SrZnPtO4 (P2/m)

This crystal was modelled from Ca2PtO4 (Cmmm; itself a constructed crystal) by replacing Ca by Zn, then replacing 50% of the Zn by Sr in an ordered pattern.

Method
Structure relaxed by r2SCAN in our DFT code. Relaxed separately: the hybrid HSE06 (our DFT code) and PBEsol (our DFT code).

Computing times, on virtual CPUs of a shared AMD EPYC server
Method | k-points | One run
r2SCAN (our DFT code) | 5×5×8 | 39 s on 1 CPU
PBEsol (our DFT code) | 5×5×8 | 30 s on 1 CPU
r2SCAN+D3(BJ) (our DFT code) | 5×5×8 | 53 s on 1 CPU
OFR2 (VASP) | 5×5×8 | not given
DD-RSH-CAM (VASP) | 3×3×5 | not given
HSE06 (our DFT code) | 3×3×5 | 29 s on 1 CPU
One run is the wall time to compute the 7-atom cell from scratch, at fixed geometry with those k-points, plus any analysis of its bands, orbitals and charges, which differs between methods. One run of DD-RSH-CAM (VASP) leaves out the run for its permittivity. Semilocal runs correct the energies, forces and stresses of HSE06 (our DFT code) for a coarse k-mesh, and a single run's time leaves them out.

Spin-orbit coupling is left out of the properties listed below, though the crystal holds Pt. The HSE06 k-mesh is coarse, which can put its gap about 0.05 eV off.

Structure
The crystal is monoclinic (P2/m). Its primitive cell in extended XYZ format, in Å:
7
Lattice="3.5865 -4.7675 0 3.0295 4.3813 0 0 0 3.2025" pbc="T T T"
O 2.032 -0.295 0
O 4.584 -0.091 0
O 3.238 -2.232 1.601
O 3.378 1.845 1.601
Sr 1.515 2.191 0
Zn 1.793 -2.384 0
Pt 3.308 -0.193 1.601

Sr has 6 O at 2.48 to 2.54 Å; Zn has 6 O at 2.10 to 2.16 Å; Pt has 6 O at 2.04 to 2.05 Å.

Properties
Band gap (eV): r2SCAN gives 1.87, HSE06 gives 3.35, PBEsol gives 1.52
Formation energy (eV/atom): r2SCAN gives −1.633, HSE06 gives −1.503, PBEsol gives −1.520
Volume per atom (Å³): r2SCAN gives 13.80, HSE06 gives 13.75, PBEsol gives 13.68
Mean static permittivity: r2SCAN gives 10.9, PBEsol gives 11.5
Bulk modulus (GPa): HSE06 gives 115, PBEsol gives 111
Harmonic-mean electron mass (m_e): r2SCAN gives 1.226, HSE06 gives 1.055, PBEsol gives 1.242

In r2SCAN the gap is indirect; the valence edge is mainly O p; the conduction edge is mainly Pt d and O p. The hybrid DD-RSH-CAM in the program VASP disagrees on the band gap, giving 4.77 eV.

Stability
At 0 K, r2SCAN finds no imaginary vibration at the zone centre. Its r2SCAN energy of mixing from Zn2PtO4 and Sr2PtO4 in the Cmmm structure is −33 meV/atom.